Relaxed structures from a DFT study of Na on In's site in In3AlAs4 (P-43m)

They can include metastable forms and reference structures, such as a clean host or a free molecule. Learned potentials proposed many of the starting structures, and made any amorphous part.

A periodic cell (Al6As24In17Na, charge -2), relaxed in r2SCAN+rVV10:
48
Lattice="-5.9727 -5.9727 5.9727 -5.9727 5.9727 5.9727 -5.9727 0 -11.9455" pbc="T T T"
In -8.905 -0.014 -8.899
As -10.518 -1.435 -7.392
As -7.345 1.371 -7.377
In -8.905 2.909 -6.005
In -9.012 -3.063 -5.942
Al -6.053 -0.055 -5.925
As -10.577 -4.594 -4.565
As -7.461 -1.48 -4.483
As -10.515 1.437 -4.544
As -4.553 1.404 -4.545
Na -11.946 -2.946 -2.977
In -2.986 0.002 -2.988
In -11.944 2.981 -2.984
In -6.016 -2.978 -2.915
In -9.004 -0.007 -2.925
As -16.424 -1.475 -1.488
As -10.544 -1.366 -1.362
As -4.542 -1.421 -1.407
As -13.372 1.435 -1.426
As -7.379 1.443 -1.427
As -10.53 4.542 -1.409
In -9.008 -2.933 -0.004
Al -17.836 -0.052 -0.045
Al -11.908 0.039 0.037
Al -5.955 0.021 0.022
In -8.968 2.978 -0.008
As -13.371 -1.436 1.42
As -7.392 -1.424 1.443
As -4.472 1.418 1.419
As -7.401 4.551 1.408
As -10.531 1.489 1.491
In -14.984 -0.01 2.923
In -5.923 2.998 2.916
In -11.939 -2.978 2.967
In -5.971 -2.981 3.005
In -8.956 0.018 2.986
As -7.388 -4.57 4.542
As -10.52 -1.421 4.532
As -7.381 1.49 4.481
As -13.441 1.416 4.555
Al -6.006 0.04 5.939
In -8.904 -2.935 5.973
Al -11.961 0.02 5.953
In -8.946 2.979 5.977
As -7.364 -1.374 7.334
As -10.531 1.441 7.399
As -7.384 4.54 7.382
In -8.905 -0.011 8.894

A periodic cell (Al6As24In17Na, atomic moments summing to 1 μB), relaxed in r2SCAN+rVV10:
48
Lattice="-5.9727 -5.9727 5.9727 -5.9727 5.9727 5.9727 -5.9727 0 -11.9455" pbc="T T T"
In -8.854 0.023 -8.907
As -10.464 -1.443 -7.422
As -7.284 1.468 -7.424
As -10.483 4.484 -7.392
In -9.006 -3.084 -5.954
Al -6.032 -0.027 -5.97
In -8.91 2.886 -5.995
As -10.632 -4.498 -4.522
As -7.429 -1.496 -4.549
As -10.524 1.418 -4.531
As -4.577 1.38 -4.515
Na -11.941 -2.634 -2.976
In -14.951 -0.006 -2.965
In -8.93 -0.004 -3.015
In -2.986 -0.03 -2.987
In -11.943 2.995 -2.985
In -5.999 -2.977 -2.934
As -4.535 -1.444 -1.407
As -13.362 1.417 -1.442
As -7.385 1.425 -1.425
As -10.527 4.537 -1.413
As -10.341 -1.247 -1.178
Al -17.863 -0.023 -0.002
Al -5.962 -0.012 0.011
In -8.971 2.967 -0.015
In -8.946 -3.083 0.053
Al -11.998 0.039 0.087
As -13.426 -1.441 1.446
As -7.4 -1.444 1.437
As -7.408 4.525 1.412
As -4.516 1.382 1.451
As -10.521 1.457 1.475
In -15.034 0.026 2.934
In -5.937 3 2.939
In -11.954 -2.976 2.972
In -5.957 -2.981 2.997
In -8.956 -0.008 2.986
As -7.368 -4.591 4.512
As -10.515 -1.441 4.537
As -13.399 1.382 4.524
As -7.389 1.454 4.499
In -8.972 -3.083 5.917
Al -5.913 0.035 5.888
Al -11.957 -0.015 5.965
In -8.942 2.967 5.983
As -7.564 -1.26 7.154
As -10.526 1.422 7.394
As -7.388 4.533 7.387

A periodic cell (Al6As24In17Na, charge +2), relaxed in r2SCAN+rVV10:
48
Lattice="-5.9727 -5.9727 5.9727 -5.9727 5.9727 5.9727 -5.9727 0 -11.9455" pbc="T T T"
As -7.351 -1.403 -10.433
In -9.063 -0.124 -8.792
As -7.314 1.53 -7.458
As -10.588 -1.473 -7.265
As -10.442 4.488 -7.305
Al -5.857 0.146 -5.934
In -8.878 -2.848 -5.845
Al -11.858 0.046 -5.789
In -8.913 2.924 -5.831
As -7.312 -1.272 -4.472
Na -13.468 -4.404 -4.394
As -10.528 -4.414 -4.406
As -13.285 -1.504 -4.398
As -10.349 1.278 -4.267
In -2.968 0.158 -3.069
In -5.856 -2.902 -2.992
In -14.878 -0.021 -2.869
In -11.825 3.018 -2.943
As -11.748 -2.844 -2.824
In -8.926 -0.358 -2.535
As -7.33 -4.385 -1.39
As -4.457 -1.303 -1.439
As -7.32 1.44 -1.4
As -13.358 1.517 -1.372
As -10.479 4.593 -1.35
In -8.937 -2.505 -0.385
Al -17.842 -0.036 -0.025
In -8.828 3.064 -0.024
Al -5.876 0.081 0.066
Al -12.186 0.365 0.399
As -10.355 -4.245 1.241
As -7.317 -1.386 1.427
As -13.408 -1.38 1.542
As -10.341 1.495 1.466
As -4.458 1.499 1.507
As -7.342 4.61 1.482
In -11.894 -3.009 2.967
In -5.949 -3.009 2.966
In -8.826 0.004 3.036
In -5.969 2.999 3.051
In -14.905 0.106 3.156
As -10.587 -1.285 4.493
As -7.385 -4.487 4.582
As -7.337 1.427 4.671
In -9.073 -2.817 5.86
Al -11.925 0.12 6.043
In -8.91 3.077 5.971
As -10.383 1.451 7.451

A periodic cell (Al6As24In17Na, charge -1, atomic moments summing to 0.5 μB), relaxed in r2SCAN+rVV10:
48
Lattice="-5.9727 -5.9727 5.9727 -5.9727 5.9727 5.9727 -5.9727 0 -11.9455" pbc="T T T"
In -8.873 -0.002 -8.893
As -10.497 -1.438 -7.4
As -7.285 1.421 -7.422
As -10.463 4.49 -7.42
Al -6.04 -0.052 -5.957
In -8.894 2.88 -6.012
In -9.03 -3.092 -5.939
As -10.636 -4.546 -4.517
As -7.45 -1.493 -4.527
As -10.519 1.427 -4.545
As -4.574 1.383 -4.524
Na -11.932 -2.73 -2.967
In -8.957 0 -2.987
In -2.984 -0.018 -2.985
In -11.945 2.981 -2.985
In -6.01 -2.965 -2.917
As -4.538 -1.431 -1.401
As -13.376 1.426 -1.431
As -7.375 1.432 -1.426
As -10.521 4.528 -1.415
As -10.42 -1.278 -1.254
In -8.985 -3.031 0.023
Al -17.851 -0.048 -0.015
Al -5.958 0.002 0.022
In -8.969 2.962 -0.012
Al -11.957 0.05 0.069
As -13.395 -1.444 1.425
As -7.409 -1.434 1.435
As -4.49 1.398 1.439
As -7.405 4.54 1.403
As -10.533 1.483 1.491
In -15.015 -0.002 2.913
In -5.925 3.01 2.916
In -11.943 -2.97 2.973
In -5.968 -2.973 2.999
In -8.955 0.016 2.987
As -7.372 -4.585 4.526
As -10.508 -1.431 4.535
As -13.422 1.395 4.528
As -7.376 1.485 4.479
Al -5.97 0.044 5.909
In -8.924 -3.015 5.952
Al -11.959 0 5.951
In -8.947 2.96 5.981
As -7.464 -1.305 7.251
As -10.541 1.432 7.396
As -7.393 4.526 7.385
In -8.95 -0.007 8.941

A periodic cell (Al6As24In17Na, charge +1, atomic moments summing to 0.4 μB), relaxed in r2SCAN+rVV10:
48
Lattice="-5.9727 -5.9727 5.9727 -5.9727 5.9727 5.9727 -5.9727 0 -11.9455" pbc="T T T"
As -7.341 -1.399 -10.427
In -9.038 -0.102 -8.775
As -7.28 1.562 -7.461
As -10.538 -1.506 -7.264
Al -5.846 0.14 -5.955
In -8.797 -2.944 -5.88
Al -11.835 0.043 -5.825
In -8.861 2.962 -5.822
As -7.298 -1.293 -4.515
Na -13.445 -4.374 -4.384
As -10.508 -4.42 -4.425
As -13.269 -1.484 -4.429
As -10.351 1.316 -4.319
In -2.986 0.14 -3.051
In -5.931 -2.934 -2.955
In -5.996 2.958 -2.971
As -11.676 -2.773 -2.871
In -14.826 0.021 -2.871
In -11.842 2.993 -2.922
In -8.964 -0.359 -2.642
As -4.487 -1.319 -1.432
As -7.378 1.41 -1.374
As -10.464 4.59 -1.363
As -7.47 -4.273 -1.29
As -16.38 -1.462 -1.347
As -13.217 1.39 -1.318
In -9.225 -2.328 -0.309
Al -17.831 -0.037 -0.03
In -8.877 3.034 0.032
Al -5.903 0.066 0.077
Al -11.808 -0.044 0.186
As -10.402 -4.26 1.302
As -7.37 -1.382 1.429
As -10.408 1.493 1.51
As -4.467 1.495 1.51
As -7.352 4.616 1.478
As -13.384 -1.34 1.557
In -5.964 -2.988 2.964
In -8.832 0.06 3.042
In -5.955 3.027 3.051
In -14.877 0.13 3.167
As -10.61 -1.263 4.492
As -7.392 -4.487 4.584
As -7.322 1.455 4.679
In -9.094 -2.811 5.857
Al -11.974 0.165 6.028
In -8.92 3.088 5.989
As -10.394 1.454 7.459

A periodic cell (Al6As24In17Na, charge +1, atomic moments summing to 1.5 μB), relaxed in r2SCAN+rVV10:
48
Lattice="-5.9727 -5.9727 5.9727 -5.9727 5.9727 5.9727 -5.9727 0 -11.9455" pbc="T T T"
As -10.483 -1.434 -7.416
As -10.496 4.526 -7.413
As -7.451 1.289 -7.318
In -8.989 -3.028 -5.954
In -8.953 2.968 -5.975
Al -5.936 -0.06 -5.93
As -10.559 -4.578 -4.552
As -7.419 -1.466 -4.535
As -10.517 1.425 -4.535
As -4.551 1.417 -4.518
In -8.934 0.013 -3.001
In -2.979 -0.013 -2.989
In -11.947 2.988 -2.98
In -5.972 -2.97 -2.942
Na -11.992 -2.799 -2.905
As -4.528 -1.42 -1.414
As -13.379 1.428 -1.431
As -7.382 1.435 -1.431
As -10.506 4.514 -1.417
As -10.38 -1.274 -1.235
In -8.933 -3.045 0.037
Al -5.965 0 -0.003
In -8.949 2.962 0.002
Al -11.982 0.052 0.066
As -13.398 -1.427 1.439
As -7.394 -1.424 1.432
As -4.535 1.423 1.423
As -7.406 4.544 1.414
As -10.512 1.457 1.466
In -2.96 -0.034 2.926
In -5.959 3.008 2.946
In -11.946 -2.972 2.981
In -5.961 -2.981 2.976
In -14.978 0.002 2.991
In -8.955 -0.004 2.983
As -7.378 -4.556 4.514
As -10.517 -1.424 4.533
As -13.377 1.41 4.532
As -7.391 1.45 4.501
In -8.966 -3.035 5.92
Al -5.928 0.043 5.904
Al -5.973 5.949 5.95
Al -11.95 -0.006 5.968
In -8.957 2.959 5.956
As -7.496 -1.307 7.221
As -10.521 1.428 7.389
As -7.388 4.507 7.368
In -8.961 0.006 8.957

A periodic cell (Al6As24In17Na, charge +1, atomic moments summing to 1.5 μB), relaxed in r2SCAN+rVV10:
48
Lattice="-5.9727 -5.9727 5.9727 -5.9727 5.9727 5.9727 -5.9727 0 -11.9455" pbc="T T T"
As -7.443 1.362 -7.316
In -8.942 -2.948 -6.016
In -8.955 3.002 -5.965
Al -5.959 -0.016 -5.923
As -10.376 -4.732 -4.736
As -7.422 -1.433 -4.515
As -10.512 1.444 -4.538
As -4.547 1.434 -4.513
Na -11.788 -3.051 -3.025
In -8.969 0.02 -2.978
In -2.989 -0.004 -2.979
In -11.941 3.003 -2.994
In -5.965 2.989 -2.962
In -5.978 -2.97 -2.944
As -4.546 -1.413 -1.412
As -13.374 1.439 -1.45
As -7.405 1.44 -1.415
As -10.532 4.534 -1.402
As -10.475 -1.31 -1.295
In -8.97 -2.985 0.038
Al -5.979 0.005 0.004
In -8.963 2.984 0.01
Al -11.983 0.064 0.057
As -7.407 -1.405 1.448
As -4.538 1.427 1.415
As -7.412 4.55 1.431
As -13.376 -1.425 1.454
As -10.52 1.463 1.466
In -5.975 2.976 2.945
In -5.972 -2.977 2.979
In -14.931 -0.025 3.045
In -8.968 0.014 3.002
In -2.967 0.012 2.964
As -7.407 -4.528 4.527
As -4.549 -1.401 4.533
As -7.41 1.458 4.534
As -4.537 4.518 4.512
As -10.524 -1.409 4.557
As -13.389 1.446 4.566
Al -6.022 5.915 5.903
In -8.95 -2.982 5.972
Al -11.962 0.008 5.988
Al -5.964 0.046 5.952
In -8.978 2.98 5.977
As -7.419 -1.364 7.338
As -10.525 1.433 7.409
As -7.412 4.532 7.392
In -8.955 -0.004 8.951

A periodic cell (Al6As24In17Na, atomic moments summing to 1 μB), relaxed in r2SCAN+rVV10:
48
Lattice="-5.9727 -5.9727 5.9727 -5.9727 5.9727 5.9727 -5.9727 0 -11.9455" pbc="T T T"
As -10.494 -1.449 -7.41
As -7.554 1.194 -7.135
Al -11.86 0.096 -6.055
In -9.014 -3.051 -5.905
Al -5.91 -0.094 -5.86
In -8.954 3.031 -5.885
As -13.318 4.54 -4.58
As -10.644 -4.483 -4.482
As -7.442 -1.47 -4.492
As -10.505 1.44 -4.491
As -4.515 1.437 -4.519
Na -12.439 -3.019 -3.002
In -2.96 -0.002 -2.986
In -14.931 0.07 -2.962
In -11.96 3 -2.95
In -6 2.97 -2.994
In -5.986 -3 -2.937
In -9.024 -0.074 -2.913
As -16.446 -1.458 -1.459
As -10.673 -1.484 -1.469
As -4.528 -1.422 -1.431
As -13.371 1.45 -1.388
As -7.406 1.404 -1.434
As -10.489 4.544 -1.422
In -9.032 -2.93 -0.055
Al -17.813 0.01 -0.008
Al -11.896 0.009 0.005
Al -5.955 0.002 -0.006
In -8.938 2.976 -0.01
As -7.419 -1.412 1.398
As -4.499 1.43 1.416
As -10.515 1.469 1.444
As -7.386 4.553 1.408
As -13.359 -1.376 1.466
In -2.956 -0.059 2.947
In -14.996 0.069 2.944
In -5.941 3.005 2.927
In -5.994 -2.953 2.951
In -8.959 0.017 2.964
As -7.347 -4.561 4.519
As -10.526 -1.416 4.514
As -7.387 1.472 4.489
As -13.413 1.436 4.56
In -8.944 -3.009 5.892
Al -11.95 0.019 5.956
In -8.935 2.998 5.963
As -7.534 -1.19 7.168
As -10.518 1.46 7.382

A periodic cell (Al12As48In35Na, charge -1, atomic moments summing to 0.5 μB), relaxed in r2SCAN+rVV10:
96
Lattice="5.9727 11.9455 5.9727 5.9727 5.9727 -11.9455 -5.9727 11.9455 -5.9727" pbc="T T T"
In 2.976 11.995 -14.933
In -0.002 14.966 -14.929
As 1.434 16.528 -13.384
As 4.512 19.381 -13.366
In 2.981 14.968 -11.955
In 2.954 21.003 -11.963
In 3.059 9.067 -11.921
Al 0.015 11.967 -11.948
Al 5.904 11.982 -11.949
Al 0 17.888 -11.883
Al 5.951 17.951 -11.948
Al 5.971 23.916 -11.942
As 4.637 10.539 -10.496
As 1.432 13.405 -10.522
As 7.388 13.394 -10.524
As -1.448 16.481 -10.459
As 4.54 16.515 -10.511
As 1.441 19.38 -10.515
As 7.388 19.376 -10.519
As 4.556 22.492 -10.501
In 2.995 5.999 -8.978
In 0.03 8.979 -8.956
In -2.966 11.971 -8.974
In 3.058 11.973 -9.035
In 5.974 14.946 -8.953
In 2.989 17.955 -8.954
In 8.959 17.96 -8.956
In 2.994 23.932 -8.962
Na 5.956 8.85 -8.884
In 8.895 11.951 -8.904
In 0.016 14.94 -8.942
In 5.978 20.937 -8.946
As 1.465 10.573 -7.438
As 7.337 10.561 -7.371
As -1.427 13.396 -7.397
As 4.559 13.392 -7.386
As 1.438 16.512 -7.397
As 7.409 16.515 -7.406
As 4.562 19.365 -7.393
As 10.517 19.366 -7.394
As 1.434 22.486 -7.41
As 7.413 22.491 -7.406
As 4.551 25.347 -7.391
As 4.449 7.28 -7.245
In 2.985 3.006 -5.965
Al 0.011 6.01 -5.956
In -2.973 8.986 -5.989
In 3.004 9.04 -5.965
Al 0.021 11.967 -5.991
In -3.024 14.937 -5.963
In 3.01 14.952 -5.976
In 8.977 14.956 -5.976
Al -0.021 17.907 -5.967
Al 6.002 17.942 -5.96
In 2.992 20.923 -5.98
Al 6.052 12.001 -5.943
As -1.407 10.543 -4.565
As -4.549 13.316 -4.618
As 10.532 16.519 -4.562
As 1.422 19.353 -4.573
As 7.435 19.399 -4.568
As 4.56 22.478 -4.552
As 1.438 7.452 -4.539
As 4.564 10.579 -4.524
As 1.425 13.413 -4.549
As 7.408 13.46 -4.498
As -1.476 16.516 -4.531
As 4.549 16.529 -4.538
In -0.005 3.006 -2.977
In 2.967 6.007 -2.967
In 0.007 9.022 -2.99
In 5.967 8.973 -2.986
In -2.995 11.988 -3.032
In 2.989 11.996 -2.982
In -0.031 14.953 -2.987
In 2.98 17.95 -2.988
In -0.014 20.896 -3.02
In 5.963 14.987 -2.948
As -1.428 7.462 -1.457
As 1.443 22.441 -1.5
As 1.408 4.58 -1.424
As 4.541 7.423 -1.415
As 1.432 10.565 -1.423
As 4.544 13.407 -1.405
As 1.42 16.515 -1.438
As 7.404 16.528 -1.411
As -1.427 19.364 -1.438
As 4.56 19.367 -1.434
Al 0.055 23.872 -0.052
In 2.969 8.977 0.009
Al 5.976 11.955 0.002
In 2.977 14.967 0.01
As 4.53 10.543 1.425
As 7.395 13.393 1.427
As 4.542 16.526 1.436
As 1.427 19.39 1.414

A periodic cell (Al12As48In35Na, atomic moments summing to 1.1 μB), relaxed in r2SCAN+rVV10:
96
Lattice="5.9727 11.9455 5.9727 5.9727 5.9727 -11.9455 -5.9727 11.9455 -5.9727" pbc="T T T"
As 1.422 16.494 -13.376
Al -0.001 11.952 -11.952
Al 5.879 11.955 -11.96
In 2.974 14.939 -11.953
In 3.044 9.041 -11.91
Al -0.033 17.886 -11.923
Al 5.963 17.914 -11.942
In 3.015 20.877 -11.896
As 4.653 10.491 -10.477
As 1.418 13.384 -10.52
As -1.449 16.468 -10.477
As 4.535 16.49 -10.513
As 1.414 19.332 -10.505
As 7.392 19.35 -10.521
As 4.564 22.472 -10.485
In 3.031 11.93 -9.052
In 3.012 6.01 -8.953
In 0.024 8.962 -8.957
In 2.991 17.928 -8.951
In 8.958 17.937 -8.954
In 2.979 23.907 -8.955
In 8.937 23.914 -8.973
In 5.966 26.888 -8.966
In 0.004 14.932 -8.947
In 5.97 14.935 -8.949
In 5.991 20.902 -8.935
Na 6.182 9.005 -8.836
As 4.558 7.363 -7.355
As 1.46 10.543 -7.435
As -1.436 13.372 -7.401
As 4.526 13.376 -7.412
As 1.433 16.495 -7.402
As 7.401 16.5 -7.405
As 4.556 19.345 -7.389
As 10.507 19.355 -7.395
As 1.431 22.463 -7.403
As 7.41 22.475 -7.397
As 4.54 25.331 -7.399
As 7.561 10.711 -7.188
In 2.979 2.991 -5.968
Al -0.002 5.977 -5.963
In 3.002 8.964 -6.005
Al 0.015 11.945 -5.992
In -3.03 14.935 -5.989
In 2.993 14.936 -5.979
In 8.954 14.935 -5.979
Al -0.014 17.905 -5.981
Al 5.994 17.926 -5.955
In 2.992 20.905 -5.973
Al 5.935 12.004 -5.912
As 1.432 7.415 -4.555
As -1.417 10.51 -4.573
As -4.519 13.286 -4.618
As 1.422 13.388 -4.556
As -1.453 16.482 -4.557
As 10.506 16.491 -4.554
As 1.424 19.335 -4.567
As 7.433 19.373 -4.557
As 4.524 10.521 -4.529
As 7.393 13.42 -4.51
As 4.545 16.499 -4.543
As 4.552 22.462 -4.545
In -0.01 2.987 -2.979
In 2.967 5.988 -2.979
In 0.007 8.984 -3.003
In 5.969 8.961 -2.984
In -2.995 11.933 -3.017
In 2.975 11.965 -2.987
In -0.017 14.931 -2.993
In 5.958 14.967 -2.95
In 2.983 17.927 -2.991
In -0.01 20.892 -3.023
In 2.99 23.901 -3.003
As -1.442 7.439 -1.467
As 1.429 22.439 -1.48
As 1.399 4.571 -1.434
As 4.536 7.407 -1.425
As 1.423 10.533 -1.432
As -1.439 13.36 -1.439
As 4.54 13.376 -1.42
As 1.425 16.488 -1.442
As 7.412 16.514 -1.423
As -1.435 19.349 -1.441
As 4.554 19.346 -1.439
In 2.974 8.966 -0.005
Al 5.972 11.938 0
In 2.982 14.935 0.003
Al -0.005 17.909 -0.013
In 2.985 20.905 -0.026
Al 0.004 23.859 -0.038
As 1.39 7.422 1.391
As 4.528 10.526 1.424
As 7.388 13.379 1.424
As 4.533 16.498 1.433
As 1.412 19.362 1.405
In 2.964 6.012 2.933

A periodic cell (Al12As48In35Na, charge +1, atomic moments summing to 1.6 μB), relaxed in r2SCAN+rVV10:
96
Lattice="5.9727 11.9455 5.9727 5.9727 5.9727 -11.9455 -5.9727 11.9455 -5.9727" pbc="T T T"
As 1.374 19.338 -16.518
In 2.939 17.949 -14.972
As 1.44 16.478 -13.38
In 2.998 14.929 -11.951
Al -0.001 17.869 -11.926
Al 5.963 17.906 -11.949
In 2.997 20.874 -11.932
As 4.438 10.655 -10.685
As 1.437 13.364 -10.52
As -1.43 16.447 -10.493
As 4.54 16.485 -10.51
As 1.421 19.328 -10.518
As 4.551 22.462 -10.509
In 3.013 5.973 -8.961
In 5.975 14.927 -8.96
In 2.986 17.918 -8.954
In 0.004 20.894 -8.962
In 5.973 20.892 -8.963
In 2.989 23.89 -8.958
In 5.978 26.872 -8.963
Na 5.923 9.117 -8.914
In 2.986 11.959 -8.921
In 0.002 14.914 -8.934
As 1.436 10.495 -7.396
As -1.429 13.349 -7.391
As 4.561 13.375 -7.383
As 1.436 16.481 -7.4
As 7.408 16.485 -7.409
As 4.555 19.336 -7.398
As 1.435 22.454 -7.411
As 7.404 22.464 -7.427
As 4.559 25.311 -7.4
As 4.536 7.324 -7.342
As 7.502 10.642 -7.262
In 3.011 8.939 -5.977
Al 0.003 11.929 -5.968
In -3.013 14.896 -5.956
In 2.984 14.925 -5.967
In 8.958 14.921 -5.98
Al -0.004 17.896 -5.975
Al 5.977 17.901 -5.974
In 2.99 20.895 -5.982
In 8.953 20.867 -6.016
Al 5.98 23.872 -5.974
In 2.99 26.863 -5.976
Al 5.963 11.969 -5.914
As -1.441 16.471 -4.554
As 10.523 16.477 -4.558
As 1.428 19.334 -4.564
As 1.425 7.389 -4.544
As -1.441 10.513 -4.548
As 4.532 10.512 -4.531
As 1.42 13.368 -4.547
As 7.404 13.402 -4.516
As 4.544 16.486 -4.541
As 7.408 19.333 -4.548
As 4.548 22.452 -4.549
In 3.003 5.971 -2.992
In 0.01 8.982 -3.007
In 2.975 11.946 -2.984
In -0.01 14.924 -2.985
In 5.956 14.943 -2.96
In -2.977 17.923 -3.002
In 2.983 17.92 -2.992
In 0.003 20.89 -3.011
In 5.978 20.895 -2.994
In 2.993 23.89 -2.999
As 1.451 4.526 -1.451
As 1.438 22.437 -1.466
As -1.418 7.406 -1.445
As 4.553 7.391 -1.428
As 1.426 10.513 -1.424
As -1.437 13.352 -1.442
As 4.543 13.358 -1.422
As 1.432 16.482 -1.441
As 7.412 16.487 -1.429
As -1.413 19.345 -1.428
As 4.557 19.333 -1.437
Al 0.055 6.001 -0.058
In 2.996 8.953 -0.009
Al 5.979 11.926 -0.006
In 2.984 14.923 -0.007
Al 0.007 17.899 -0.007
Al 5.977 17.908 -0.003
In 2.995 20.898 -0.02
Al 0.023 23.864 -0.019
As 1.435 7.406 1.422
As 4.542 10.513 1.422
As 1.418 13.369 1.415
As 7.398 13.362 1.417
As 4.542 16.483 1.421
As 1.429 19.347 1.412
In 2.98 11.942 2.969
In 5.973 14.923 2.975
In 2.994 17.924 2.968
As 4.558 13.348 4.524

A periodic cell (Al12As48In35Na, charge -2), relaxed in r2SCAN+rVV10:
96
Lattice="5.9727 11.9455 5.9727 5.9727 5.9727 -11.9455 -5.9727 11.9455 -5.9727" pbc="T T T"
In 2.979 11.951 -14.923
In 0.003 14.954 -14.933
As 1.429 16.505 -13.368
As 4.496 19.346 -13.379
Al 5.917 11.961 -11.971
In 2.972 14.931 -11.96
Al 5.941 17.924 -11.959
In 2.941 20.96 -11.968
In 3.032 9.013 -11.925
Al 0.005 11.947 -11.95
Al -0.054 17.888 -11.923
As 4.58 10.553 -10.558
As 1.424 13.376 -10.518
As -1.431 16.449 -10.471
As 4.537 16.482 -10.516
As 1.426 19.335 -10.529
As 7.383 19.335 -10.52
As 4.553 22.46 -10.516
In 0.042 8.954 -8.958
Na 5.981 8.966 -8.956
In -2.967 11.941 -8.96
In 3.03 11.922 -9.022
In 5.969 14.913 -8.96
In 2.978 17.922 -8.963
In 8.96 17.923 -8.954
In 5.969 20.908 -8.958
In 2.992 23.898 -8.964
In 3.032 5.989 -8.898
In 8.917 11.926 -8.903
In 0.007 14.904 -8.946
As 4.586 7.357 -7.363
As 1.484 10.506 -7.406
As 7.369 10.566 -7.353
As -1.404 13.357 -7.398
As 4.545 13.359 -7.393
As 1.427 16.483 -7.398
As 7.401 16.48 -7.401
As 4.552 19.334 -7.396
As 10.517 19.331 -7.391
As 1.427 22.457 -7.407
As 7.392 22.455 -7.405
As 4.547 25.325 -7.402
In 2.984 2.987 -5.965
Al -0.001 5.972 -5.951
In 3.032 8.888 -5.994
In -2.974 8.962 -5.979
Al -5.914 11.914 -6.001
Al 0.03 11.921 -5.994
In -3.023 14.859 -5.959
In 2.995 14.924 -5.978
In 8.973 14.931 -5.961
Al -0.029 17.888 -5.976
Al 5.999 17.923 -5.956
In 2.99 20.9 -5.976
Al 6.023 11.97 -5.942
As -1.41 10.524 -4.562
As 4.543 10.521 -4.556
As -4.58 13.331 -4.59
As 10.522 16.503 -4.555
As 1.424 19.318 -4.572
As 1.421 7.405 -4.53
As 1.425 13.375 -4.544
As 7.396 13.422 -4.496
As -1.476 16.483 -4.547
As 4.547 16.494 -4.543
As 7.448 19.342 -4.542
As 4.56 22.451 -4.547
In -3.027 11.962 -3.054
In 0 2.981 -2.964
In 2.97 5.956 -2.983
In -0.002 8.978 -3.009
In 5.967 8.952 -3.006
In 2.984 11.932 -2.995
In -0.039 14.924 -2.994
In 2.984 17.918 -2.984
In 0.004 20.881 -3.019
In 5.962 14.955 -2.946
As -1.431 7.443 -1.466
As 1.44 22.418 -1.481
As 1.426 4.544 -1.411
As 4.536 7.398 -1.433
As 1.417 10.524 -1.426
As 4.531 13.365 -1.42
As 1.415 16.482 -1.435
As 7.392 16.497 -1.407
As 4.556 19.343 -1.432
As -1.418 19.354 -1.439
In 2.968 8.949 0.001
Al 5.974 11.939 0.002
In 2.973 14.928 0.007
Al -0.001 17.926 0.001
As 1.421 7.385 1.42
As 4.536 10.512 1.419
As 7.4 13.367 1.435
As 4.536 16.482 1.439
As 1.431 19.354 1.426

A periodic cell (Al12As48In35Na, charge +2), relaxed in r2SCAN+rVV10:
96
Lattice="5.9727 11.9455 5.9727 5.9727 5.9727 -11.9455 -5.9727 11.9455 -5.9727" pbc="T T T"
As 1.38 19.403 -16.428
In 0.031 14.947 -14.911
In 3.021 17.961 -14.859
In 2.943 23.503 -14.537
As 1.454 16.501 -13.356
As 4.604 13.343 -13.287
As 4.543 19.425 -13.335
As 4.542 25.279 -13.344
In 2.912 21.325 -12.362
Al 0.083 18.005 -11.969
Al -0.015 11.983 -11.913
In -2.937 14.923 -11.888
In 3.015 14.937 -11.928
Al 5.963 17.942 -11.934
Al 6.016 23.934 -11.893
As 1.529 19.571 -10.72
As 4.515 22.498 -10.572
As 4.587 10.4 -10.458
As 1.466 13.364 -10.494
As 4.566 16.492 -10.506
As -1.378 16.56 -10.548
Na 4.411 7.493 -10.445
As 7.507 13.178 -10.297
In 2.981 18.03 -9.075
In -2.965 11.961 -8.954
In 6.041 14.923 -8.989
In 0.013 14.955 -8.953
In 0.069 20.879 -8.963
In 5.902 20.886 -9.039
As 6.132 9.04 -8.868
In 2.99 11.9 -8.919
In 3.02 23.866 -8.926
As 4.586 7.466 -7.525
As 1.436 16.575 -7.46
As 7.291 22.567 -7.515
As 1.387 10.526 -7.392
As -1.44 13.399 -7.372
As 4.54 13.412 -7.431
As 7.403 16.503 -7.404
As 4.529 19.363 -7.414
As 1.432 22.47 -7.389
As 4.553 25.346 -7.394
In 8.793 21.013 -6.155
In 2.989 9 -6.019
In 8.979 14.949 -6.018
In 2.96 15.005 -5.998
Al -0.002 17.926 -5.951
Al 5.957 17.923 -5.995
In 2.988 20.914 -5.966
Al -0.02 6.012 -5.92
In -2.932 8.972 -5.941
Al 0.003 11.977 -5.94
In -2.954 14.997 -5.928
Al 5.692 12.259 -5.66
As 7.402 19.349 -4.561
As 1.472 7.422 -4.546
As 4.54 10.489 -4.507
As -1.42 10.553 -4.501
As 1.483 13.374 -4.548
As 7.457 13.413 -4.504
As -1.418 16.516 -4.471
As 4.543 16.511 -4.542
As 10.512 16.488 -4.525
As 1.443 19.346 -4.539
As 4.55 22.47 -4.541
In 0.027 3 -2.977
In -2.926 6.023 -2.969
In 3.019 5.984 -2.975
In 0.023 8.958 -2.951
In 0.039 14.909 -2.996
In 5.922 14.93 -2.975
In 2.978 17.921 -2.961
In -0.035 20.854 -2.995
In 5.964 20.902 -2.992
In 2.953 11.918 -2.919
In 8.794 17.762 -2.894
As 1.477 22.407 -1.46
As 1.455 4.551 -1.42
As 4.569 7.413 -1.422
As 4.534 13.364 -1.405
As 1.419 16.505 -1.414
As 4.556 19.351 -1.423
As 1.432 10.462 -1.337
As 7.323 16.413 -1.306
Al 0.05 23.793 -0.09
Al 5.979 11.941 0.012
In 2.987 14.963 -0.002
Al 0.093 5.942 0.092
In 2.99 8.855 0.11
As 4.548 10.509 1.441
As 1.444 13.388 1.421
As 7.41 13.373 1.447
As 4.551 16.495 1.455
As 1.481 19.387 1.461
In 2.984 11.945 2.973
As 4.54 13.388 4.539
